Relaxed structures from a DFT study of the asymmetric 92° grain boundary (1 1 1)/(-1 5 -4) in C49 ZrSi2

They can include metastable forms and reference structures, such as a clean host or a free molecule. Learned potentials proposed many of the starting structures, and made any amorphous part.

A form of the boundary (144 Si and 72 Zr atoms), relaxed in r2SCAN:
216
Lattice="9.9644 0 0.0043 0.3253 11.8245 0.0063 4.6804 -1.0622 31.1973" pbc="T T T"
Si 7.73 8.858 0.021
Si 9.437 10.843 0.023
Si 5.795 1.887 0.79
Si 9.224 5.841 0.785
Si 2.673 9.792 0.762
Zr 3.475 0.453 0.902
Zr 6.913 4.382 0.927
Zr 0.371 8.331 0.908
Zr 2.012 5.185 1.639
Zr 5.45 9.12 1.632
Zr 8.55 1.25 1.674
Si 9.673 3.729 1.801
Si 3.134 7.673 1.772
Si 6.614 11.584 1.8
Si 1.188 0.722 2.547
Si 2.91 2.679 2.528
Si 4.637 4.641 2.545
Si 6.378 6.608 2.595
Si 8.073 8.596 2.616
Si 9.772 10.563 2.574
Si 1.311 7.547 3.328
Si 4.76 11.462 3.289
Si 7.85 3.613 3.364
Zr 2.435 10.012 3.439
Zr 5.566 2.123 3.496
Zr 8.986 6.075 3.481
Zr 4.089 6.87 4.198
Zr 10.587 2.936 4.252
Si 1.765 5.433 4.332
Si 5.233 9.356 4.315
Zr 7.528 10.854 4.287
Si 8.265 1.516 4.419
Si 1.503 0.359 5.019
Si 3.282 2.399 5.007
Si 5.011 4.355 5.127
Si 6.7 6.322 5.156
Si 8.443 8.322 5.17
Si 10.127 10.282 5.247
Zr 4.223 -0.121 5.924
Si 10.004 5.223 5.934
Si 3.413 9.247 5.859
Zr 1.131 7.746 6.021
Si 6.481 1.353 6.092
Zr 7.595 3.794 6.083
Zr 2.682 4.533 6.695
Zr 6.126 8.659 6.714
Zr 9.203 0.768 6.812
Si 3.912 7.095 6.868
Si 2.072 1.603 7.025
Si 10.159 3.299 7.249
Si 7.141 11.101 7.255
Si 5.056 3.52 7.464
Zr 8.362 6.546 7.618
Si 10.529 10.166 7.707
Si 5.794 6.423 8.309
Si 3.642 0.187 8.48
Si 2.406 6.51 8.539
Si 8.316 9.165 8.45
Zr 3.186 9.354 8.489
Si 10.451 7.952 8.701
Si 6.845 4.38 8.763
Zr 6.037 1.471 8.997
Si 1.811 3.228 9.091
Si 5.694 10.425 9.201
Zr 11.138 0.481 9.369
Zr 9.083 3.386 9.909
Si 4.465 7.429 9.887
Si 8.478 0.543 9.955
Zr 4.033 4.549 9.997
Si 9.571 6.144 10.071
Si 3.491 1.759 10.302
Si 7.496 9.132 10.736
Si 2.377 10.258 10.794
Zr 6.931 6.353 10.932
Si 6.326 3.483 11.001
Zr 11.832 7.453 11.048
Si 11.314 4.692 11.084
Si 5.128 0.253 11.521
Si 10.064 1.453 11.552
Zr 4.858 9.322 11.767
Zr 9.757 10.426 11.808
Si 4.19 6.424 12.002
Si 9.189 7.658 11.992
Si 8.113 4.397 12.338
Si 3.077 3.229 12.4
Zr 7.403 1.522 12.546
Zr 2.494 0.457 12.599
Si 7.156 10.599 12.785
Si 12.058 9.395 12.907
Si 10.922 6.152 13.319
Si 5.998 7.368 13.262
Zr 10.394 3.391 13.432
Zr 5.351 4.47 13.459
Si 4.792 1.709 13.623
Si 9.67 0.515 13.692
Si 8.843 9.116 14.131
Si 3.932 10.3 14.117
Zr 8.292 6.329 14.31
Zr 3.236 7.426 14.363
Si 7.632 3.443 14.502
Si 2.708 4.662 14.516
Si 6.479 0.229 14.935
Si 11.496 1.418 14.941
Zr 6.239 9.286 15.164
Zr 11.112 10.369 15.216
Si 5.546 6.409 15.404
Si 10.564 7.604 15.409
Si 4.419 3.174 15.786
Si 9.437 4.37 15.792
Zr 3.872 0.41 15.98
Zr 8.744 1.493 16.031
Si 3.487 9.361 16.255
Si 8.504 10.55 16.261
Si 12.276 6.116 16.68
Si 7.352 7.336 16.694
Zr 11.748 3.353 16.833
Zr 6.692 4.449 16.886
Si 11.052 0.478 17.079
Si 6.141 1.662 17.065
Si 5.314 10.264 17.504
Si 10.192 9.07 17.573
Zr 9.633 6.308 17.737
Zr 4.59 7.388 17.764
Si 8.986 3.41 17.934
Si 4.062 4.627 17.877
Si 2.926 1.383 18.289
Si 7.828 0.179 18.411
Zr 7.58 9.257 18.649
Zr 12.489 10.321 18.597
Si 11.906 7.55 18.796
Si 6.871 6.381 18.858
Si 5.795 3.121 19.204
Si 10.793 4.354 19.194
Zr 5.227 0.352 19.388
Zr 10.126 1.456 19.429
Si 4.92 9.326 19.644
Si 9.856 10.525 19.675
Zr 3.152 3.325 20.147
Si 3.67 6.087 20.112
Si 8.658 7.295 20.195
Zr 8.053 4.426 20.264
Si 12.606 0.521 20.401
Si 7.488 1.647 20.46
Si 11.493 9.02 20.894
Si 5.413 4.635 21.124
Zr 10.951 6.23 21.199
Si 6.506 10.236 21.24
Si 10.519 3.35 21.309
Zr 5.901 7.392 21.286
Zr 3.846 10.297 21.827
Si 9.289 0.353 21.994
Si 13.173 7.55 22.105
Zr 8.946 9.308 22.199
Si 8.139 6.398 22.433
Si 4.533 2.827 22.495
Zr 11.797 1.425 22.707
Si 6.668 1.613 22.746
Si 12.577 4.269 22.657
Si 11.342 10.591 22.716
Si 9.19 4.356 22.887
Si 4.454 0.612 23.489
Zr 6.622 4.233 23.578
Si 9.927 7.259 23.732
Si 7.842 -0.322 23.941
Si 4.825 7.48 23.947
Si 12.911 9.175 24.171
Si 11.071 3.683 24.328
Zr 5.781 10.011 24.384
Zr 8.858 2.12 24.482
Zr 12.302 6.245 24.5
Zr 7.388 6.985 25.113
Si 8.503 9.426 25.104
Zr 3.888 3.033 25.17
Si 11.57 1.532 25.337
Si 4.98 5.555 25.261
Zr 10.761 10.9 25.272
Si 4.856 0.496 25.949
Si 6.541 2.456 26.026
Si 8.284 4.457 26.04
Si 9.973 6.423 26.069
Si 11.701 8.38 26.189
Si 13.481 10.419 26.177
Si 6.719 9.262 26.777
Zr 7.456 -0.075 26.909
Si 9.751 1.423 26.881
Si 13.219 5.345 26.864
Zr 4.397 7.843 26.944
Zr 10.895 3.908 26.998
Zr 5.998 4.704 27.715
Zr 9.418 8.655 27.7
Zr 12.549 0.767 27.757
Si 7.134 7.166 27.832
Si 10.224 -0.683 27.907
Si 13.673 3.231 27.868
Si 5.212 0.216 28.622
Si 6.911 2.183 28.58
Si 8.606 4.171 28.601
Si 13.796 10.056 28.649
Si 10.347 6.137 28.651
Si 12.074 8.1 28.667
Si 8.37 -0.806 29.396
Si 11.85 3.106 29.423
Si 5.311 7.05 29.394
Zr 6.433 9.529 29.522
Zr 9.533 1.659 29.564
Zr 12.972 5.593 29.557
Zr 4.648 2.448 30.283
Zr 8.071 6.397 30.269
Zr 11.508 10.326 30.294
Si 12.311 0.987 30.434
Si 5.76 4.937 30.41
Si 9.189 8.892 30.406
Si 5.547 -0.064 31.173
Si 7.254 1.92 31.175
Si 8.974 3.867 31.197
Si 10.69 5.849 31.196

A form of the boundary (144 Si and 72 Zr atoms), relaxed in r2SCAN:
216
Lattice="9.9644 0 -0.0087 0.3253 11.8245 0.002 4.6061 -1.1871 31.2097" pbc="T T T"
Si 4.289 4.934 0.002
Si 5.973 6.897 0.003
Si 7.736 8.852 0.016
Si 9.443 10.842 0.024
Si 5.794 1.89 0.795
Si 9.223 5.843 0.787
Si 2.675 9.79 0.757
Zr 3.47 0.458 0.896
Zr 6.913 4.381 0.934
Zr 0.376 8.328 0.906
Zr 2.006 5.187 1.645
Zr 5.452 9.118 1.611
Zr 8.547 1.25 1.681
Si 9.662 3.73 1.809
Si 3.135 7.668 1.769
Si 6.607 11.589 1.802
Si 1.185 0.725 2.547
Si 2.905 2.682 2.53
Si 4.635 4.643 2.552
Si 6.38 6.609 2.603
Si 8.079 8.591 2.606
Si 9.777 10.56 2.57
Si 1.313 7.544 3.336
Si 4.742 11.49 3.274
Si 7.842 3.627 3.388
Zr 2.438 10.01 3.44
Zr 5.566 2.129 3.497
Zr 8.992 6.07 3.482
Zr 4.082 6.867 4.187
Zr 10.574 2.937 4.268
Si 5.193 9.383 4.257
Zr 7.537 10.85 4.285
Si 8.246 1.528 4.439
Si 1.751 5.431 4.353
Si 1.507 0.354 5.003
Si 3.276 2.396 5.001
Si 5.001 4.349 5.146
Si 6.687 6.324 5.197
Si 8.478 8.314 5.152
Si 10.15 10.268 5.231
Zr 4.224 -0.13 5.907
Si 3.448 9.201 5.86
Si 9.973 5.248 5.98
Si 6.447 1.393 6.111
Zr 7.569 3.821 6.135
Zr 1.175 7.718 6.054
Zr 6.174 8.747 6.594
Zr 2.68 4.5 6.699
Zr 9.202 0.749 6.813
Si 4.073 7.036 6.895
Si 2.047 1.586 7.015
Si 7.156 11.146 7.245
Si 10.122 3.297 7.256
Si 5.02 3.509 7.52
Zr 8.255 6.577 7.667
Si 10.668 10.127 7.654
Si 3.613 0.158 8.45
Si 8.457 9.28 8.386
Si 2.462 6.462 8.52
Zr 3.302 9.288 8.515
Si 10.433 7.89 8.709
Si 6.679 4.504 8.792
Zr 6.013 1.44 9.016
Si 6.267 7.978 9.004
Si 1.744 3.17 9.096
Si 5.691 10.502 9.267
Zr 11.117 0.419 9.362
Si 8.457 0.505 9.942
Zr 8.998 3.338 9.887
Si 4.318 7.156 9.915
Zr 3.951 4.441 10.062
Si 9.522 6.086 10.062
Si 3.447 1.681 10.314
Si 7.503 9.123 10.754
Si 2.318 10.171 10.772
Zr 6.854 6.287 10.936
Si 6.296 3.433 10.989
Si 11.237 4.623 11.091
Zr 11.767 7.392 11.064
Si 5.079 0.189 11.544
Si 10.027 1.402 11.548
Zr 4.787 9.247 11.774
Zr 9.721 10.37 11.806
Si 9.141 7.588 12.006
Si 4.087 6.328 12.068
Si 8.063 4.321 12.345
Si 3.017 3.148 12.412
Zr 2.439 0.383 12.606
Zr 7.355 1.454 12.557
Si 7.09 10.544 12.813
Si 12.017 9.343 12.906
Si 10.868 6.078 13.331
Si 5.925 7.297 13.272
Zr 10.337 3.32 13.443
Zr 5.299 4.392 13.471
Si 4.735 1.64 13.64
Si 9.615 0.449 13.692
Si 8.785 9.049 14.123
Si 3.892 10.24 14.12
Zr 8.23 6.262 14.317
Zr 3.172 7.363 14.388
Si 7.579 3.375 14.513
Si 2.653 4.591 14.524
Si 6.422 0.163 14.943
Si 11.438 1.341 14.951
Zr 6.182 9.22 15.17
Zr 11.056 10.299 15.222
Si 5.485 6.337 15.418
Si 10.505 7.537 15.413
Si 4.364 3.107 15.8
Si 9.383 4.307 15.796
Zr 3.812 0.345 15.992
Zr 8.687 1.424 16.044
Si 3.431 9.302 16.263
Si 8.447 10.48 16.271
Si 12.215 6.053 16.69
Si 7.29 7.268 16.701
Zr 11.696 3.28 16.826
Zr 6.639 4.381 16.897
Si 10.976 0.403 17.094
Si 6.083 1.595 17.091
Si 5.254 10.194 17.522
Si 10.133 9.003 17.574
Zr 9.569 6.252 17.743
Zr 4.531 7.323 17.771
Si 8.944 3.347 17.942
Si 4 4.565 17.883
Si 2.852 1.301 18.308
Si 7.779 0.099 18.401
Zr 12.43 10.261 18.608
Zr 7.514 9.19 18.657
Si 11.852 7.495 18.802
Si 6.806 6.322 18.869
Si 10.781 4.316 19.146
Si 5.728 3.055 19.208
Zr 5.147 0.273 19.408
Zr 10.081 1.396 19.44
Si 4.842 9.242 19.666
Si 9.789 10.455 19.67
Zr 3.101 3.251 20.15
Si 3.632 6.02 20.123
Si 8.572 7.21 20.225
Zr 8.015 4.356 20.278
Si 12.551 0.472 20.442
Si 7.366 1.521 20.46
Si 11.422 8.962 20.9
Si 5.346 4.557 21.151
Zr 10.918 6.202 21.152
Si 10.55 3.487 21.299
Zr 5.87 7.305 21.327
Si 6.412 10.139 21.272
Si 9.178 0.141 21.947
Zr 3.751 10.225 21.852
Si 13.124 7.473 22.118
Si 8.601 2.666 22.21
Zr 8.855 9.203 22.198
Si 8.189 6.14 22.422
Si 4.435 2.753 22.505
Zr 11.567 1.355 22.699
Si 12.407 4.181 22.694
Si 6.411 1.363 22.828
Si 11.256 10.485 22.764
Zr 6.613 4.066 23.547
Si 4.2 0.517 23.56
Si 9.848 7.135 23.694
Si 7.713 -0.503 23.969
Si 4.747 7.347 23.958
Si 12.822 9.058 24.199
Si 10.795 3.608 24.319
Zr 5.666 9.895 24.401
Zr 12.188 6.144 24.515
Zr 8.695 1.897 24.62
Zr 7.299 6.822 25.079
Si 8.422 9.25 25.103
Zr 13.694 2.925 25.16
Si 4.895 5.396 25.234
Zr 10.645 10.774 25.307
Si 11.421 1.443 25.354
Si 4.719 0.375 25.983
Si 8.181 4.319 26.017
Si 6.39 2.329 26.062
Si 9.867 6.295 26.068
Si 11.592 8.248 26.213
Si 13.361 10.289 26.211
Si 6.623 9.115 26.775
Zr 7.331 -0.207 26.929
Si 13.117 5.213 26.861
Zr 4.295 7.707 26.946
Si 9.676 1.26 26.957
Zr 10.787 3.776 27.027
Zr 5.877 4.573 27.732
Zr 9.302 8.515 27.717
Zr 12.43 0.633 27.774
Si 7.026 7.016 27.826
Si 10.126 -0.846 27.94
Si 13.555 3.099 27.878
Si 5.091 0.083 28.644
Si 6.79 2.052 28.608
Si 8.488 4.034 28.611
Si 10.234 6 28.661
Si 11.963 7.961 28.684
Si 13.683 9.918 28.667
Si 8.261 -0.945 29.412
Si 11.733 2.976 29.445
Si 5.207 6.914 29.405
Zr 6.322 9.393 29.533
Zr 9.417 1.525 29.603
Zr 12.862 5.457 29.569
Zr 14.492 2.315 30.308
Zr 7.956 6.262 30.28
Zr 11.398 10.185 30.318
Si 5.645 4.8 30.427
Si 9.075 8.754 30.419
Si 12.193 0.854 30.457
Si 5.425 -0.199 31.19
Si 7.132 1.791 31.198

A form of the boundary (148 Si and 74 Zr atoms), relaxed in r2SCAN:
222
Lattice="9.9644 0 -0.0009 0.3253 11.8245 0.005 2.2785 1.5439 32.3645" pbc="T T T"
Si 4.285 4.929 0.013
Si 7.732 8.868 0.003
Si 9.44 10.846 0.005
Si 5.782 1.901 0.786
Si 9.22 5.845 0.785
Si 2.691 9.781 0.767
Zr 3.473 0.456 0.913
Zr 6.905 4.384 0.932
Zr 0.39 8.327 0.901
Zr 5.459 9.118 1.633
Zr 8.541 1.26 1.667
Zr 2.001 5.185 1.656
Si 9.656 3.729 1.807
Si 3.158 7.654 1.78
Si 6.589 11.603 1.779
Si 1.186 0.731 2.545
Si 8.082 8.6 2.539
Si 9.789 10.564 2.541
Si 2.893 2.687 2.554
Si 4.621 4.65 2.553
Si 6.371 6.601 2.625
Si 1.346 7.519 3.327
Si 4.773 11.459 3.297
Si 7.827 3.642 3.393
Zr 5.532 2.144 3.502
Zr 9.007 6.072 3.486
Zr 2.462 10.009 3.452
Zr 4.073 6.856 4.224
Zr 7.514 10.853 4.206
Zr 0.584 2.932 4.264
Si 5.239 9.35 4.332
Si 8.195 1.548 4.418
Si 1.719 5.4 4.395
Si 1.501 0.371 5.013
Si 3.234 2.41 5.04
Si 6.723 6.342 5.139
Si 8.432 8.307 5.063
Si 10.134 10.285 5.066
Si 4.975 4.362 5.185
Si 3.514 9.188 5.924
Zr 4.47 11.734 5.928
Zr 1.254 7.732 5.983
Si 6.366 1.509 6.11
Si 9.904 5.381 6.102
Zr 7.569 3.875 6.155
Zr 9.152 0.715 6.749
Zr 6.236 8.614 6.718
Zr 2.632 4.482 6.776
Si 4.045 7.002 7.003
Si 6.982 11.222 6.967
Si 1.96 1.52 7.115
Si 10.053 3.343 7.295
Si 9.011 8.07 7.408
Si 10.618 10.036 7.495
Si 5.058 3.535 7.557
Si 3.888 11.871 8.537
Zr 3.205 9.233 8.602
Si 2.372 6.463 8.651
Zr 8.264 10.218 8.934
Si 6.661 4.414 8.962
Si 7.447 7.512 8.972
Zr 5.915 1.354 9.161
Si 1.665 3.09 9.17
Zr 1.336 12.098 9.441
Si 5.61 10.332 9.531
Si 10.571 9.159 9.704
Si 4.469 7.177 9.866
Zr 8.94 3.331 10.032
Si 9.41 6.128 10.004
Zr 3.879 4.397 10.126
Si 8.317 0.622 10.183
Si 3.337 1.596 10.405
Si 2.377 10.162 10.946
Si 7.286 8.936 11.018
Si 6.19 3.319 11.124
Zr 6.749 6.162 11.105
Si 1.205 4.558 11.212
Zr 1.733 7.296 11.169
Si 5.304 11.892 11.648
Si 9.962 1.328 11.687
Zr 4.667 9.122 11.95
Zr 9.588 10.28 11.992
Si 4.045 6.297 12.111
Si 9.057 7.457 12.155
Si 2.906 3.083 12.509
Si 7.961 4.218 12.485
Zr 7.237 1.369 12.743
Zr 2.656 12.138 12.747
Si 6.956 10.444 13.019
Si 1.917 9.231 13.06
Si 10.764 5.987 13.433
Si 5.831 7.182 13.427
Zr 10.248 3.234 13.572
Zr 5.178 4.303 13.6
Si 4.618 1.546 13.796
Si 9.846 12.203 13.851
Si 8.667 8.926 14.289
Si 3.753 10.148 14.277
Zr 8.138 6.145 14.462
Zr 3.078 7.258 14.516
Si 7.471 3.274 14.652
Si 2.556 4.494 14.663
Si 1.367 1.252 15.107
Si 6.615 11.882 15.105
Zr 6.046 9.119 15.342
Zr 10.937 10.208 15.377
Si 10.406 7.435 15.545
Si 5.365 6.224 15.556
Si 4.249 2.998 15.935
Si 9.278 4.182 15.94
Zr 8.567 1.314 16.207
Zr 3.998 12.068 16.157
Si 3.287 9.2 16.425
Si 8.317 10.384 16.429
Si 2.159 5.947 16.819
Si 7.2 7.158 16.808
Zr 1.628 3.174 16.987
Zr 6.52 4.263 17.022
Si 5.95 1.5 17.259
Si 11.198 12.13 17.257
Si 10.01 8.888 17.701
Si 5.094 10.108 17.712
Zr 9.487 6.124 17.848
Zr 4.427 7.237 17.902
Si 8.812 3.234 18.087
Si 3.898 4.456 18.075
Si 2.719 1.179 18.513
Si 7.947 11.836 18.568
Zr 7.387 9.079 18.764
Zr 2.318 10.148 18.792
Si 6.735 6.2 18.937
Si 1.801 7.395 18.932
Si 5.609 2.938 19.345
Si 10.648 4.151 19.304
Zr 9.909 1.244 19.617
Zr 5.328 12.013 19.621
Si 4.604 9.164 19.879
Si 9.66 10.299 19.855
Si 3.508 5.925 20.209
Si 8.52 7.085 20.253
Zr 2.977 3.102 20.372
Zr 7.898 4.26 20.414
Si 7.261 1.49 20.716
Si 2.604 12.054 20.677
Zr 10.832 6.086 21.195
Si 11.361 8.824 21.153
Si 6.375 10.063 21.24
Si 5.279 4.446 21.346
Zr 5.816 7.22 21.259
Si 10.188 3.22 21.418
Si 9.228 11.786 21.959
Zr 8.686 8.985 22.238
Si 4.249 12.76 22.181
Zr 3.626 10.051 22.333
Si 3.156 7.254 22.36
Si 8.097 6.205 22.498
Si 1.995 4.223 22.66
Si 6.955 3.05 22.833
Zr 11.229 1.284 22.923
Si 10.9 10.292 23.194
Zr 6.65 12.028 23.203
Zr 4.301 3.164 23.431
Si 5.119 5.87 23.392
Si 5.904 8.968 23.402
Si 10.193 6.919 23.713
Si 8.678 1.511 23.827
Zr 9.36 4.149 23.762
Si 7.508 9.847 24.807
Si 1.947 3.346 24.869
Si 3.554 5.312 24.956
Si 2.512 10.039 25.069
Si 10.605 11.862 25.249
Si 5.583 2.16 25.397
Si 8.52 6.38 25.361
Zr 6.329 4.768 25.646
Zr 9.933 8.9 25.588
Zr 3.413 12.668 25.615
Zr 4.996 9.507 26.209
Si 2.661 8.001 26.262
Si 6.199 11.873 26.254
Zr 8.095 1.648 26.436
Si 9.052 4.194 26.441
Zr 11.311 5.65 26.381
Si 5.842 7.04 27.225
Si 7.591 9.02 27.179
Si 2.432 3.097 27.298
Si 4.134 5.075 27.301
Si 9.331 10.972 27.325
Si 11.064 13.011 27.351
Si 4.37 11.834 27.946
Si 7.326 4.032 28.032
Si 10.846 7.982 27.969
Zr 8.492 6.526 28.14
Zr 11.981 10.45 28.1
Zr 5.051 2.529 28.158
Zr 10.104 3.373 28.912
Zr 3.559 7.31 28.878
Zr 7.033 11.238 28.862
Si 11.22 5.863 29.037
Si 4.739 9.74 28.971
Si 7.792 1.923 29.067
Si 6.194 6.781 29.74
Si 2.776 2.818 29.823
Si 4.483 4.782 29.825
Si 7.944 8.732 29.811
Si 9.672 10.695 29.811
Si 11.38 12.651 29.819
Si 5.976 1.779 30.585
Si 9.407 5.728 30.584
Si 2.909 9.653 30.557
Zr 7.107 4.264 30.731
Zr 10.564 8.197 30.708
Zr 4.024 12.122 30.697
Zr 5.66 8.998 31.432
Zr 12.175 5.055 31.463
Zr 9.092 12.926 31.451
Si 9.874 3.601 31.597
Si 3.346 7.537 31.579
Si 6.784 11.481 31.578
Si 3.125 2.536 32.359
Si 4.833 4.514 32.361
Si 8.28 8.453 32.351
